Relaxed structures: Zn0.5Mg0.5S/GaP on GaP(110)

Each layer is strained to the substrate's lattice, and an alloy is one quasirandom cell.

Bulk Zn0.5Mg0.5S, strained in its (110) plane (8 Mg, 16 S and 8 Zn atoms), relaxed in r2SCAN+rVV10:
32
Lattice="7.6863 0 0 0 10.87 0 0 0 7.8872" pbc="T T T"
Zn 0.018 0.046 1.003
Mg 3.815 0.072 1.011
S 1.921 4.063 0.986
Zn 0.024 5.411 1.013
Zn 3.82 5.417 1.01
S 1.865 9.5 1.047
S 5.811 9.568 0.982
S 5.766 4.134 1.058
S 0 1.413 2.89
Zn 1.896 2.767 2.933
Zn 5.791 2.771 2.935
S 3.792 6.777 2.895
Zn 1.905 8.128 2.934
Mg 5.791 8.145 2.935
S 3.843 1.489 2.962
S 0.062 6.713 2.958
Mg 0.025 0.038 4.904
Mg 3.82 0.056 4.91
S 1.858 3.991 4.928
S 5.822 4.062 4.864
Zn 0.023 5.403 4.902
Mg 3.816 5.405 4.9
S 1.926 9.426 4.874
S 5.762 9.496 4.936
S 3.795 1.428 6.901
Zn 1.896 2.758 6.925
Mg 5.793 2.79 6.929
S 0.001 6.633 6.9
Mg 1.897 8.116 6.928
Mg 5.788 8.119 6.927
S 0.053 1.349 6.959
S 3.842 6.697 6.956

A superlattice of the two layers (32 Ga, 16 Mg, 32 P, 32 S and 16 Zn atoms), relaxed in r2SCAN:
128
Lattice="7.6863 0 0 0 10.87 0 0 0 31.1469" pbc="T T T"
Zn 0.012 0.023 0.925
Zn 0.009 5.42 0.95
Zn 3.834 5.425 0.931
S 1.922 4.034 0.998
S 5.764 4.052 0.989
S 1.851 9.411 1.029
S 5.828 9.461 0.964
Mg 3.827 10.835 1.02
S 7.684 1.317 2.882
Zn 1.894 2.67 2.915
Zn 5.788 2.675 2.885
S 3.796 6.677 2.904
Zn 1.899 8.007 2.915
Mg 5.796 8.023 2.922
S 3.842 1.389 2.965
S 0.056 6.601 2.982
S 5.814 3.956 4.829
S 1.922 9.337 4.838
S 1.862 3.891 4.916
Zn 0.018 5.293 4.912
Mg 3.816 5.306 4.893
S 5.765 9.402 4.901
Mg 0.022 10.817 4.886
Mg 3.822 10.822 4.905
S 0.055 1.247 6.937
S 3.799 1.313 6.896
Zn 1.904 2.649 6.901
Mg 5.792 2.673 6.886
S 7.685 6.545 6.89
S 3.843 6.607 6.934
Mg 1.9 8.021 6.883
Mg 5.784 8.029 6.889
S 1.923 3.959 8.847
S 5.812 9.459 8.838
S 5.764 4.024 8.898
Zn 0.022 5.306 8.876
Zn 3.822 5.315 8.866
S 1.866 9.394 8.889
Zn 0.017 10.808 8.863
Mg 3.819 10.827 8.889
S 0.001 1.311 10.749
S 3.845 1.373 10.845
Zn 1.902 2.66 10.791
Zn 5.786 2.663 10.775
S 0.06 6.6 10.827
S 3.794 6.669 10.758
Zn 1.904 8.018 10.767
Mg 5.793 8.033 10.782
S 5.815 3.949 12.708
S 1.922 9.34 12.684
S 1.869 3.873 12.789
Zn 0.027 5.275 12.766
Mg 3.815 5.297 12.756
S 5.766 9.411 12.759
Mg 0.027 10.817 12.763
Mg 3.818 10.816 12.8
S 0.001 6.592 14.731
S 0.066 1.27 14.822
S 3.782 1.293 14.832
Mg 5.779 2.677 14.771
S 3.844 6.636 14.797
Mg 1.91 8.084 14.753
Mg 5.778 8.086 14.773
Zn 1.912 2.727 14.859
P 1.922 4.119 16.726
P 1.921 9.58 16.749
P 5.767 9.602 16.744
Ga 0.011 0.033 16.843
Ga 3.833 0.034 16.838
P 5.763 4.143 16.768
Ga 0 5.44 16.812
Ga 3.841 5.445 16.838
P 3.844 1.476 18.685
P 7.685 1.477 18.688
Ga 1.922 2.826 18.683
Ga 5.765 2.835 18.699
P 0.004 6.909 18.652
P 3.839 6.911 18.671
Ga 1.921 8.274 18.684
Ga 5.765 8.274 18.669
Ga 3.844 0.102 20.6
Ga 7.685 0.102 20.603
P 1.921 4.189 20.601
P 5.765 4.188 20.619
Ga 3.844 5.547 20.597
Ga 7.685 5.547 20.585
P 1.921 9.615 20.616
P 5.765 9.61 20.608
P -0.001 1.467 22.522
P 3.843 1.468 22.516
Ga 1.921 2.827 22.522
Ga 5.765 2.827 22.535
P 0 6.899 22.516
P 3.842 6.9 22.524
Ga 1.92 8.258 22.536
Ga 5.765 8.257 22.53
Ga 0 0.107 24.444
Ga 3.842 0.108 24.434
P 1.921 4.18 24.45
Ga 0 5.541 24.44
Ga 3.842 5.539 24.445
P 5.764 9.62 24.448
P 5.764 4.182 24.458
P 1.921 9.618 24.456
P 0 1.46 26.368
P 3.842 1.458 26.356
Ga 1.922 2.819 26.372
Ga 5.763 2.819 26.377
P -0.001 6.905 26.36
P 3.843 6.9 26.365
Ga 1.922 8.261 26.38
Ga 5.763 8.261 26.368
Ga 0 0.108 28.294
Ga 3.842 0.117 28.287
P 1.918 4.195 28.29
P 5.768 4.191 28.294
Ga 3.843 5.548 28.29
Ga 7.685 5.548 28.28
P 1.922 9.616 28.315
P 5.763 9.617 28.296
Ga 1.922 2.762 30.146
Ga 5.773 8.17 30.144
P 0.005 1.431 30.229
P 3.841 1.455 30.199
Ga 5.766 2.759 30.153
P 7.683 6.83 30.24
P 3.842 6.851 30.24
Ga 1.908 8.164 30.168
